Relaxed point defects in Cd5Sn3Ge2N10 (Pna21)

Each is one defect in a periodic cell, named by the atoms that it adds and removes. Nearby atoms may have rearranged, and its site needn't be the most stable one. Unless it was free, the lattice is the bulk crystal's, which may come from another functional.

One interstitial N atom (Cd40Ge16N81Sn24, charge +1), loosely relaxed in r2SCAN:
161
Lattice="0 7.0537 -5.6118 0 7.0537 5.6118 29.4611 0 0" pbc="T T T"
N 6.218 7.834 -3.753
N 12.117 7.834 -3.744
N 18.036 7.698 -3.554
N 23.876 7.701 -3.526
N 0.43 7.845 -3.525
N 6.637 4.539 -3.367
N 12.37 4.561 -3.387
N 9.321 5.989 -3.365
N 21.323 6.04 -3.351
N 27.133 6.049 -3.356
N 15.467 6.081 -3.367
N 0.762 4.49 -3.326
N 18.201 4.64 -3.349
N 24.031 4.603 -3.329
N 3.512 5.93 -3.341
Sn 26.017 4.419 -2.907
Ge 2.568 4.399 -2.786
Ge 8.428 4.43 -2.816
Sn 20.169 4.416 -2.792
Sn 14.326 4.453 -2.798
Sn 29.108 6.131 -2.769
Sn 5.503 6.167 -2.81
Sn 11.292 6.207 -2.812
Ge 17.249 6.177 -2.802
Ge 23.096 6.163 -2.794
Cd 2.577 7.938 -2.81
Cd 14.199 7.893 -2.819
Cd 20.157 7.91 -2.811
Cd 26.007 7.907 -2.763
Cd 8.307 7.966 -2.831
Cd 22.967 9.639 -2.751
Cd 5.513 9.732 -2.81
Cd 11.312 9.71 -2.816
Cd 17.215 9.692 -2.826
Cd 29.007 9.742 -2.758
N 8.535 4.31 -0.951
N 8.536 11.363 -0.951
N 2.614 4.29 -0.912
N 17.329 6.282 -0.93
N 23.152 6.322 -0.932
N 2.631 11.347 -0.918
N 26.135 11.255 -0.858
N 14.33 4.332 -0.758
N 5.583 6.411 -0.757
N 11.403 6.416 -0.76
N 14.323 11.388 -0.759
N 26.252 3.957 -0.735
N 20.297 4.183 -0.736
N 29.113 6.261 -0.723
N 20.271 11.24 -0.744
N 2.422 1.016 -0.56
N 8.122 1.016 -0.562
N 13.972 0.98 -0.565
N 11.24 2.419 -0.556
N 5.441 2.467 -0.551
N 17.063 2.499 -0.572
N 28.765 2.48 -0.552
N 13.969 8.033 -0.566
N 2.402 8.083 -0.56
N 8.118 8.067 -0.564
N 20.091 8.164 -0.553
N 25.892 8.282 -0.555
N 5.442 9.519 -0.55
N 11.237 9.471 -0.555
N 17.049 9.562 -0.576
N 25.949 1.021 -0.521
N 20.11 1.067 -0.541
N 22.812 2.503 -0.545
N 22.805 9.577 -0.495
N 28.717 9.587 -0.521
Cd 23.999 11.435 -0.061
Cd 26.994 13.15 -0.064
Sn 0.489 0.886 0.046
Ge 6.341 0.904 -0.007
Ge 12.181 0.884 -0.005
Sn 18.128 0.852 0.004
Sn 23.952 0.879 0.034
Sn 9.264 2.645 -0.009
Sn 15.095 2.613 0.008
Ge 20.999 2.615 0.009
Sn 3.483 2.676 0.014
Cd 0.546 4.345 0.017
Cd 6.475 4.444 -0.021
Cd 12.201 4.426 -0.027
Cd 18.108 4.402 -0.003
Cd 3.46 6.164 0.006
Cd 9.265 6.207 -0.012
Cd 15.22 6.226 -0.011
Cd 21.036 6.211 -0.008
Ge 12.179 7.937 -0.005
Sn 18.116 7.922 0.005
Sn 23.942 7.944 0.036
Sn 0.465 7.99 0.04
Ge 6.338 7.955 -0.006
Sn 3.486 9.731 0.013
Sn 9.262 9.696 -0.009
Sn 15.086 9.669 0.009
Ge 21.006 9.703 0.02
Ge 26.909 9.778 -0.037
Cd 0.572 11.389 0.028
Cd 6.477 11.496 -0.02
Cd 12.197 11.48 -0.026
Cd 18.103 11.459 0
Cd 3.482 13.213 0.007
Cd 21.115 13.199 0.003
Cd 9.266 13.261 -0.013
Cd 15.218 13.278 -0.009
Ge 27.044 2.374 0.11
Cd 23.545 4.461 0.145
N 25.843 4.783 0.117
Cd 27.125 6.622 0.133
N 26.92 2.671 1.922
N 20.933 2.754 1.875
N 6.22 7.837 1.859
N 12.117 7.834 1.867
N 20.916 9.806 1.887
N 26.854 9.825 1.859
N 15.105 2.735 2.048
N 9.166 2.883 2.043
N 15.102 9.788 2.049
N 9.166 9.937 2.043
N 3.35 2.876 2.066
N 18.035 7.699 2.057
N 23.893 7.688 2.087
N 0.429 7.846 2.08
N 3.343 9.935 2.065
N 6.638 4.539 2.243
N 12.369 4.561 2.223
N 9.321 5.99 2.248
N 15.468 6.079 2.241
N 0.779 4.489 2.264
N 18.207 4.641 2.255
N 23.976 4.576 2.345
N 3.517 5.932 2.267
N 21.331 6.046 2.254
N 27.171 6.075 2.302
Sn 26.021 4.399 2.621
Ge 2.579 4.398 2.819
Ge 8.429 4.43 2.796
Sn 20.175 4.418 2.812
Sn 14.326 4.452 2.812
Sn 5.506 6.168 2.8
Sn 11.292 6.206 2.8
Ge 17.249 6.175 2.806
Cd 2.576 7.942 2.799
Cd 14.199 7.891 2.793
Cd 20.156 7.906 2.811
Cd 8.307 7.968 2.782
Cd 26.021 7.957 2.829
Cd 5.509 9.732 2.802
Cd 11.312 9.71 2.796
Cd 17.211 9.69 2.788
Cd 22.981 9.673 2.792
Cd 28.962 9.733 2.793
Sn 29.142 6.126 2.866
Ge 23.1 6.167 2.851
N 17.319 6.28 4.678
N 23.197 6.289 4.71
N 29.131 6.236 4.906
N 5.596 6.411 4.852
N 11.404 6.417 4.852

One interstitial N atom (Cd40Ge16N81Sn24, charge +3), loosely relaxed in r2SCAN:
161
Lattice="0 7.0537 -5.6118 0 7.0537 5.6118 29.4611 0 0" pbc="T T T"
N 16.031 7.054 -3.825
N 6.183 7.867 -3.815
N 12.056 7.886 -3.78
N 17.305 7.453 -3.622
N 0.39 7.846 -3.601
N 23.893 7.658 -3.501
N 0.751 4.492 -3.411
N 6.596 4.579 -3.43
N 12.3 4.63 -3.424
N 3.477 5.956 -3.414
N 9.27 6.047 -3.414
N 27.124 5.992 -3.392
N 24.083 4.534 -3.313
N 21.406 5.955 -3.275
N 18.402 4.542 -3.24
N 15.741 5.995 -3.097
Ge 2.543 4.416 -2.857
Ge 8.361 4.483 -2.865
Sn 5.443 6.203 -2.873
Cd 2.517 7.966 -2.878
Cd 8.206 8.028 -2.877
Cd 5.445 9.77 -2.872
Sn 26.088 4.341 -2.797
Sn 14.17 4.442 -2.755
Sn 29.102 6.125 -2.83
Sn 11.197 6.274 -2.826
Cd 26.114 7.892 -2.795
Cd 23.15 9.66 -2.766
Cd 28.98 9.737 -2.84
Cd 11.17 9.791 -2.846
Sn 20.389 4.286 -2.675
Ge 23.233 6.09 -2.744
Cd 13.901 8.247 -2.719
Cd 17.175 9.813 -2.688
Cd 20.605 7.861 -2.6
Ge 17.558 5.901 -2.409
N 2.611 4.321 -0.986
N 8.505 4.375 -1.003
N 2.612 11.374 -0.986
N 8.521 11.42 -1.001
N 23.257 6.228 -0.881
N 29.088 6.247 -0.792
N 5.563 6.446 -0.823
N 11.405 6.469 -0.782
N 26.141 4.131 -0.745
N 14.345 4.426 -0.738
N 26.147 11.186 -0.748
N 14.315 11.417 -0.749
N 2.357 1.043 -0.628
N 8.085 1.061 -0.618
N 13.916 1.126 -0.6
N 5.405 2.499 -0.613
N 11.19 2.495 -0.58
N 28.714 2.537 -0.587
N 20.337 4.09 -0.628
N 17.457 6.228 -0.645
N 2.358 8.097 -0.628
N 8.089 8.114 -0.616
N 11.213 9.518 -0.585
N 5.406 9.552 -0.614
N 28.718 9.59 -0.588
N 20.308 11.161 -0.613
N 25.987 1.072 -0.54
N 22.844 2.434 -0.464
N 17.064 2.527 -0.493
N 13.985 8.097 -0.521
N 25.991 8.125 -0.542
N 17.109 9.519 -0.482
N 22.868 9.507 -0.508
N 20.135 0.98 -0.363
N 20.19 8.068 -0.436
Cd 15.088 13.406 -0.35
Ge 6.283 0.937 -0.066
Sn 18.139 0.865 -0.055
Sn 3.427 2.693 -0.055
Sn 9.177 2.702 -0.059
Cd 6.386 4.479 -0.079
Cd 3.408 6.194 -0.062
Ge 6.286 7.992 -0.066
Sn 3.428 9.746 -0.056
Sn 9.195 9.746 -0.055
Cd 6.394 11.529 -0.083
Cd 12.118 11.521 -0.069
Cd 3.408 13.247 -0.062
Cd 9.184 13.315 -0.057
Sn 0.405 0.914 -0.028
Ge 12.113 0.962 -0.044
Ge 26.946 2.613 0.001
Sn 15.085 2.687 0.037
Cd 24.055 4.32 0.028
Cd 0.531 4.351 -0.05
Cd 12.125 4.481 -0.027
Cd 27.001 6.118 -0.03
Cd 9.183 6.26 -0.05
Sn 24.048 7.885 0.046
Sn 0.406 7.967 -0.028
Ge 12.137 7.994 -0.01
Sn 15.125 9.733 0.043
Ge 26.949 9.667 -0.002
Cd 0.533 11.404 -0.049
Cd 24.065 11.374 0.036
Cd 27.003 13.172 -0.029
Sn 24.047 0.821 0.056
Ge 21.094 2.553 0.127
Cd 21.261 6.062 0.115
Cd 15.22 6.301 0.054
Ge 21.127 9.629 0.106
Cd 18.189 11.461 0.08
Cd 21.261 13.114 0.084
Cd 18.275 4.297 0.204
Sn 18.253 7.94 0.173
N 6.187 7.868 1.797
N 26.853 2.71 1.87
N 12.105 7.892 1.858
N 26.858 9.76 1.869
N 20.909 2.681 1.987
N 3.322 2.897 1.996
N 9.113 2.942 1.99
N 0.391 7.844 2.01
N 21.029 9.686 1.972
N 3.32 9.951 1.996
N 9.127 9.995 1.993
N 15.123 2.836 2.077
N 23.917 7.64 2.098
N 15.165 9.913 2.084
N 0.753 4.49 2.2
N 6.6 4.584 2.187
N 12.339 4.62 2.221
N 3.478 5.956 2.197
N 9.288 6.047 2.202
N 27.13 5.989 2.217
N 18.125 7.708 2.214
N 24.079 4.554 2.287
N 15.491 6.16 2.317
N 18.269 4.632 2.406
N 21.385 5.969 2.357
Ge 8.365 4.488 2.749
Sn 5.443 6.206 2.74
Cd 2.518 7.965 2.734
Cd 8.214 8.024 2.733
Cd 14.141 8.003 2.745
Cd 5.442 9.767 2.74
Sn 26.081 4.347 2.813
Ge 2.545 4.416 2.755
Sn 14.276 4.544 2.808
Sn 29.105 6.123 2.782
Sn 11.227 6.269 2.777
Cd 26.12 7.886 2.816
Cd 11.19 9.748 2.774
Cd 28.984 9.736 2.772
Ge 23.205 6.101 2.868
Ge 17.294 6.172 2.872
Cd 20.321 7.825 2.94
Cd 23.167 9.6 2.876
Cd 17.24 9.666 2.865
Sn 20.266 4.364 2.953
N 23.266 6.222 4.733
N 17.294 6.248 4.756
N 29.089 6.248 4.82
N 5.564 6.443 4.791
N 11.399 6.472 4.826

One interstitial N atom (Cd40Ge16N81Sn24, charge -3), loosely relaxed in r2SCAN:
161
Lattice="0 7.0537 -5.6118 0 7.0537 5.6118 29.4611 0 0" pbc="T T T"
N 16.128 7.838 -4.701
N 6.212 7.829 -3.717
N 12.133 7.811 -3.735
N 23.921 7.706 -3.557
N 18.228 7.692 -3.481
N 0.391 7.853 -3.535
N 24.068 4.595 -3.355
N 18.269 4.678 -3.44
N 21.404 6.048 -3.4
N 27.118 6.022 -3.364
N 0.757 4.503 -3.342
N 6.621 4.54 -3.336
N 12.377 4.507 -3.347
N 3.495 5.941 -3.328
N 9.331 5.975 -3.318
N 15.459 5.871 -3.184
Cd 14.335 7.837 -2.917
Cd 17.2 9.664 -2.893
Ge 2.546 4.408 -2.779
Ge 8.414 4.425 -2.781
Sn 20.212 4.447 -2.846
Sn 26.027 4.381 -2.792
Sn 29.075 6.131 -2.77
Sn 5.476 6.164 -2.78
Sn 11.336 6.178 -2.792
Ge 17.276 6.185 -2.843
Ge 23.163 6.157 -2.815
Cd 2.519 7.946 -2.804
Cd 20.305 7.931 -2.825
Cd 26.05 7.931 -2.803
Cd 8.309 7.95 -2.795
Cd 5.472 9.724 -2.783
Cd 11.357 9.69 -2.807
Cd 23.033 9.685 -2.826
Cd 28.941 9.749 -2.796
Sn 14.335 4.281 -2.692
N 17.359 6.308 -0.966
N 2.601 4.305 -0.905
N 8.484 4.298 -0.913
N 23.275 6.284 -0.948
N 8.492 11.349 -0.913
N 2.604 11.354 -0.905
N 17.171 2.677 -0.783
N 20.385 4.216 -0.797
N 20.34 11.24 -0.786
N 13.879 0.987 -0.652
N 14.309 4.191 -0.655
N 26.127 4.173 -0.737
N 29.066 6.26 -0.729
N 5.557 6.41 -0.727
N 11.391 6.388 -0.738
N 26.131 11.23 -0.74
N 14.301 11.407 -0.737
N 2.342 1.029 -0.553
N 22.838 2.507 -0.564
N 13.957 8.005 -0.61
N 2.346 8.083 -0.552
N 20.185 8.147 -0.569
N 17.072 9.575 -0.617
N 22.863 9.577 -0.56
N 8.077 1.008 -0.53
N 20.08 1.103 -0.548
N 25.963 1.114 -0.541
N 11.179 2.402 -0.526
N 5.396 2.455 -0.521
N 28.701 2.554 -0.54
N 8.098 8.059 -0.528
N 25.974 8.17 -0.541
N 5.404 9.507 -0.523
N 11.222 9.458 -0.545
N 28.706 9.609 -0.542
Cd 18.198 4.447 -0.087
Cd 15.25 6.15 -0.104
Sn 18.182 7.937 -0.085
Sn 15.095 9.645 -0.06
Cd 18.151 11.478 -0.075
Cd 21.1 13.257 -0.05
Sn 0.38 0.927 0.035
Ge 6.3 0.896 0.026
Ge 12.159 0.868 -0.004
Sn 18.002 0.908 -0.026
Sn 23.973 0.889 -0.001
Sn 9.228 2.635 0.031
Ge 21.027 2.634 -0.031
Ge 26.906 2.649 0.014
Sn 3.425 2.673 0.024
Cd 0.508 4.363 0.015
Cd 6.425 4.437 0.013
Cd 12.225 4.378 0.024
Cd 23.959 4.374 -0.007
Cd 3.413 6.183 0.021
Cd 9.267 6.192 0.008
Cd 21.172 6.175 -0.015
Cd 26.932 6.164 -0.006
Ge 12.189 7.918 -0.006
Sn 23.988 7.948 0.001
Sn 0.384 7.982 0.035
Ge 6.315 7.951 0.026
Sn 3.432 9.724 0.024
Sn 9.258 9.687 0.016
Ge 21.064 9.702 -0.015
Ge 26.913 9.707 0.013
Cd 0.511 11.417 0.015
Cd 23.969 11.449 -0.002
Cd 6.429 11.486 0.012
Cd 12.203 11.477 0.009
Cd 3.407 13.235 0.022
Cd 15.232 13.2 0.029
Cd 26.931 13.221 -0.004
Cd 9.227 13.251 0.036
Sn 15.236 2.481 0.09
N 20.999 2.789 1.838
N 20.966 9.823 1.85
N 26.854 2.761 1.888
N 6.195 7.831 1.892
N 12.08 7.825 1.868
N 26.861 9.809 1.887
N 18.09 7.697 1.954
N 15.101 9.706 1.978
N 3.325 2.885 2.079
N 9.153 2.876 2.087
N 15.038 2.854 2.139
N 23.903 7.705 2.054
N 0.393 7.851 2.077
N 3.329 9.94 2.079
N 9.137 9.928 2.07
N 18.242 4.611 2.162
N 27.114 6.027 2.247
N 15.505 6.114 2.169
N 0.754 4.503 2.27
N 6.61 4.53 2.279
N 12.327 4.585 2.274
N 24.055 4.614 2.253
N 3.491 5.939 2.283
N 9.278 5.987 2.274
N 21.353 6.068 2.251
Cd 17.256 9.714 2.649
Ge 17.311 6.171 2.714
Ge 2.543 4.406 2.833
Ge 8.404 4.422 2.832
Sn 20.191 4.427 2.773
Sn 26.017 4.39 2.816
Sn 14.316 4.558 2.826
Sn 29.071 6.132 2.841
Sn 5.472 6.16 2.831
Sn 11.257 6.217 2.829
Ge 23.131 6.167 2.805
Cd 2.521 7.946 2.807
Cd 14.22 7.86 2.776
Cd 20.155 7.937 2.811
Cd 26.036 7.931 2.807
Cd 8.281 7.963 2.816
Cd 5.476 9.733 2.829
Cd 11.302 9.686 2.83
Cd 23.007 9.676 2.789
Cd 28.946 9.747 2.818
N 17.464 6.248 4.541
N 23.24 6.282 4.671
N 29.065 6.259 4.883
N 5.55 6.405 4.886
N 11.327 6.4 4.885

One interstitial N atom (Cd40Ge16N81Sn24, charge +2, atomic moments summing to 0.7 μB), loosely relaxed in r2SCAN:
161
Lattice="0 7.0537 -5.6118 0 7.0537 5.6118 29.4611 0 0" pbc="T T T"
N 6.212 7.837 -3.764
N 12.117 7.832 -3.755
N 18.039 7.694 -3.557
N 23.891 7.687 -3.496
N 0.423 7.857 -3.517
N 6.636 4.539 -3.38
N 12.369 4.557 -3.405
N 18.204 4.634 -3.354
N 9.322 5.989 -3.378
N 15.471 6.077 -3.374
N 27.141 6.078 -3.358
N 0.76 4.498 -3.32
N 23.999 4.58 -3.325
N 3.513 5.933 -3.345
N 21.332 6.035 -3.324
Sn 25.997 4.444 -3.111
Ge 2.579 4.403 -2.785
Ge 8.431 4.43 -2.829
Sn 20.158 4.41 -2.783
Sn 14.32 4.452 -2.809
Sn 29.119 6.139 -2.757
Sn 5.513 6.167 -2.818
Sn 11.295 6.202 -2.825
Ge 17.247 6.172 -2.805
Ge 23.096 6.155 -2.765
Cd 2.6 7.941 -2.814
Cd 14.193 7.891 -2.828
Cd 20.139 7.908 -2.802
Cd 8.312 7.965 -2.846
Cd 5.527 9.735 -2.819
Cd 11.309 9.709 -2.834
Cd 17.204 9.687 -2.83
Cd 29.03 9.756 -2.755
Cd 26.006 7.922 -2.742
Cd 22.951 9.624 -2.741
N 8.536 4.308 -0.965
N 8.538 11.361 -0.965
N 26.246 3.971 -0.868
N 2.615 4.294 -0.911
N 17.334 6.273 -0.934
N 23.184 6.294 -0.901
N 2.628 11.35 -0.915
N 14.333 4.331 -0.769
N 5.588 6.415 -0.768
N 11.406 6.414 -0.774
N 14.327 11.386 -0.771
N 20.302 4.176 -0.726
N 29.094 6.27 -0.712
N 20.288 11.238 -0.734
N 26.118 11.256 -0.72
N 2.429 1.021 -0.568
N 8.122 1.013 -0.577
N 13.972 0.976 -0.575
N 11.241 2.417 -0.574
N 5.445 2.47 -0.563
N 17.059 2.498 -0.578
N 13.971 8.029 -0.575
N 2.413 8.079 -0.564
N 8.12 8.065 -0.578
N 5.444 9.522 -0.562
N 11.24 9.47 -0.574
N 17.049 9.56 -0.581
N 20.1 1.053 -0.537
N 25.935 1.077 -0.49
N 22.8 2.491 -0.525
N 28.756 2.497 -0.51
N 20.086 8.154 -0.543
N 25.903 8.255 -0.53
N 22.797 9.55 -0.496
N 28.732 9.594 -0.526
N 25.797 4.802 -0.143
Cd 27.019 13.209 -0.056
Sn 18.108 0.848 0.003
Ge 6.347 0.906 -0.016
Ge 12.179 0.883 -0.016
Sn 9.267 2.641 -0.026
Sn 15.086 2.611 0.001
Ge 20.976 2.599 0.019
Sn 3.498 2.681 0.009
Cd 0.577 4.37 0.029
Cd 6.488 4.449 -0.032
Cd 12.199 4.423 -0.043
Cd 18.09 4.396 -0.001
Cd 3.489 6.164 0.004
Cd 9.273 6.206 -0.026
Cd 15.212 6.223 -0.017
Cd 21.014 6.207 0.004
Ge 12.178 7.936 -0.017
Sn 18.1 7.917 0.005
Sn 0.487 7.996 0.039
Ge 6.346 7.958 -0.017
Sn 3.496 9.733 0.01
Sn 9.267 9.693 -0.025
Sn 15.08 9.668 0.002
Ge 20.994 9.69 0.032
Ge 26.942 9.738 -0.013
Cd 0.59 11.406 0.034
Cd 23.902 11.42 -0.04
Cd 6.49 11.501 -0.031
Cd 12.196 11.478 -0.042
Cd 18.093 11.453 -0.002
Cd 3.501 13.213 0.004
Cd 21.096 13.201 0.023
Cd 9.273 13.26 -0.026
Cd 15.209 13.275 -0.014
Sn 0.516 0.892 0.058
Sn 23.935 0.882 0.075
Sn 23.938 7.938 0.055
Ge 27.066 2.362 0.176
Cd 23.447 4.44 0.22
Cd 27.155 6.631 0.221
N 6.214 7.84 1.847
N 20.938 2.753 1.885
N 12.117 7.832 1.856
N 20.921 9.803 1.898
N 26.888 9.802 1.874
N 15.105 2.733 2.041
N 26.879 2.745 1.955
N 9.16 2.882 2.027
N 15.103 9.786 2.041
N 9.16 9.937 2.027
N 3.345 2.879 2.06
N 18.042 7.694 2.057
N 23.904 7.691 2.107
N 0.41 7.855 2.079
N 3.335 9.936 2.06
N 6.637 4.54 2.231
N 12.368 4.557 2.206
N 9.323 5.989 2.234
N 15.472 6.076 2.234
N 0.782 4.499 2.27
N 18.211 4.636 2.254
N 3.519 5.937 2.266
N 21.351 6.034 2.266
N 24.01 4.578 2.372
N 27.148 6.051 2.354
Ge 2.592 4.402 2.823
Ge 8.432 4.43 2.782
Sn 20.167 4.415 2.824
Sn 26.01 4.408 2.814
Sn 14.319 4.453 2.801
Sn 5.517 6.169 2.792
Sn 11.296 6.202 2.787
Ge 17.248 6.171 2.804
Cd 2.59 7.941 2.791
Cd 14.194 7.889 2.784
Cd 20.144 7.897 2.814
Cd 8.313 7.966 2.767
Cd 22.959 9.65 2.824
Cd 5.521 9.735 2.792
Cd 11.309 9.709 2.777
Cd 17.201 9.684 2.784
Cd 28.994 9.744 2.829
Sn 29.15 6.129 2.871
Ge 23.108 6.172 2.872
Cd 26.014 7.966 2.86
N 17.323 6.27 4.674
N 23.213 6.294 4.73
N 5.596 6.414 4.843
N 11.406 6.416 4.838
N 29.13 6.258 4.908

One interstitial Cd atom (Cd41Ge16N80Sn24, charge +2), relaxed in r2SCAN:
161
Lattice="0 7.0537 -5.6118 0 7.0537 5.6118 29.4611 0 0" pbc="T T T"
N 12.119 7.83 -3.788
N 6.245 7.851 -3.761
N 18.042 7.684 -3.596
N 23.856 7.673 -3.547
N 6.644 4.533 -3.386
N 12.378 4.555 -3.437
N 18.202 4.626 -3.395
N 3.538 5.985 -3.364
N 9.328 5.988 -3.394
N 21.332 6.018 -3.36
N 15.474 6.073 -3.417
N 0.398 7.859 -3.43
N 24.028 4.569 -3.322
N 0.798 4.527 -3.219
N 27.1 6.004 -3.221
Sn 14.337 4.445 -2.85
Sn 11.311 6.2 -2.853
Cd 14.211 7.884 -2.866
Cd 11.334 9.708 -2.862
Cd 17.215 9.673 -2.871
Ge 2.647 4.439 -2.804
Ge 8.446 4.429 -2.84
Sn 20.159 4.396 -2.824
Ge 23.099 6.127 -2.789
Sn 5.546 6.176 -2.839
Ge 17.254 6.164 -2.844
Cd 2.565 7.945 -2.762
Cd 20.153 7.888 -2.835
Cd 25.954 7.918 -2.786
Cd 8.351 7.969 -2.848
Cd 22.938 9.643 -2.821
Cd 5.539 9.735 -2.81
Sn 25.973 4.344 -2.733
Sn 29.075 6.132 -2.683
Cd 28.952 9.686 -2.622
N 2.974 4.346 -0.955
N 8.542 4.302 -0.976
N 17.33 6.263 -0.974
N 8.53 11.364 -0.979
N 23.249 6.256 -0.926
N 2.581 11.363 -0.876
N 20.278 4.163 -0.773
N 14.337 4.32 -0.811
N 5.698 6.434 -0.795
N 11.408 6.415 -0.803
N 20.249 11.212 -0.776
N 14.346 11.373 -0.813
N 26.098 4.115 -0.668
N 26.098 11.248 -0.666
N 8.141 1.003 -0.594
N 13.978 0.968 -0.614
N 25.828 0.956 -0.564
N 20.113 1.054 -0.575
N 11.251 2.414 -0.598
N 17.066 2.486 -0.623
N 22.796 2.491 -0.551
N 29.035 6.273 -0.604
N 13.977 8.019 -0.614
N 8.156 8.095 -0.581
N 20.118 8.105 -0.574
N 5.42 9.516 -0.56
N 11.261 9.476 -0.602
N 17.066 9.532 -0.623
N 22.779 9.573 -0.563
N 29.044 13.345 -0.579
N 2.325 1.074 -0.515
N 5.462 2.438 -0.549
N 28.56 2.483 -0.471
N 2.329 8.076 -0.495
N 25.864 8.268 -0.53
N 28.682 9.648 -0.432
Cd 12.22 4.425 -0.076
Cd 15.229 6.212 -0.057
Cd 26.694 6.33 -0.083
Cd 12.232 11.482 -0.075
Cd 15.228 13.268 -0.057
Sn 18.126 0.844 -0.036
Sn 23.835 0.818 0.009
Ge 6.379 0.89 -0.012
Ge 12.193 0.877 -0.048
Ge 26.715 2.451 0.001
Sn 9.287 2.636 -0.041
Sn 15.101 2.601 -0.043
Ge 20.989 2.614 -0.016
Cd 6.505 4.43 -0.037
Cd 18.102 4.388 -0.042
Cd 23.891 4.35 0.031
Cd 21.103 6.131 -0.037
Cd 9.288 6.206 -0.048
Ge 12.193 7.933 -0.048
Sn 18.131 7.892 -0.036
Ge 6.395 7.989 -0.016
Sn 23.867 7.953 0.023
Sn 3.47 9.735 0.02
Sn 9.304 9.717 -0.036
Sn 15.101 9.651 -0.043
Ge 20.979 9.674 -0.018
Cd 18.083 11.44 -0.04
Cd 23.895 11.414 0.039
Cd 6.491 11.492 -0.033
Cd 21.055 13.171 -0.015
Cd 3.459 13.264 -0.007
Cd 9.298 13.253 -0.043
Sn 0.392 0.98 0.141
Sn 3.531 2.638 0.054
Cd 1.29 4.99 0.092
Cd 3.707 6.34 0.053
Sn 0.376 8.044 0.147
Ge 26.872 9.735 0.094
Cd 0.545 11.452 0.127
Cd 26.906 13.183 0.126
Cd 28.33 4.35 0.756
N 20.909 2.738 1.848
N 6.22 7.843 1.845
N 12.117 7.832 1.824
N 20.92 9.79 1.849
N 26.821 2.739 1.906
N 15.107 2.725 1.996
N 9.168 2.885 2.009
N 18.041 7.685 2.016
N 15.108 9.779 1.996
N 26.852 9.779 1.967
N 9.174 9.938 2.015
N 3.324 2.892 2.1
N 23.871 7.666 2.072
N 3.354 9.946 2.065
N 6.636 4.542 2.226
N 12.376 4.556 2.173
N 18.194 4.626 2.214
N 27.18 5.892 2.214
N 9.326 5.988 2.212
N 21.317 6.02 2.224
N 15.47 6.075 2.194
N 0.391 7.909 2.184
N 0.746 4.582 2.307
N 24.011 4.574 2.281
N 3.512 5.959 2.299
Cd 14.209 7.885 2.746
Cd 17.216 9.673 2.74
Ge 8.442 4.43 2.767
Sn 14.336 4.446 2.76
Sn 20.15 4.4 2.783
Ge 23.073 6.126 2.812
Sn 5.538 6.175 2.812
Sn 11.308 6.201 2.755
Ge 17.249 6.166 2.766
Cd 20.153 7.889 2.776
Cd 25.995 7.859 2.777
Cd 2.566 7.977 2.845
Cd 8.342 7.967 2.752
Cd 22.953 9.647 2.802
Cd 5.535 9.735 2.807
Cd 11.336 9.708 2.757
Sn 25.935 4.348 2.9
Ge 2.584 4.418 2.871
Cd 28.95 9.812 2.932
Sn 29.084 6.227 3.012
N 17.328 6.267 4.637
N 23.156 6.213 4.675
N 11.413 6.411 4.806
N 5.581 6.411 4.86
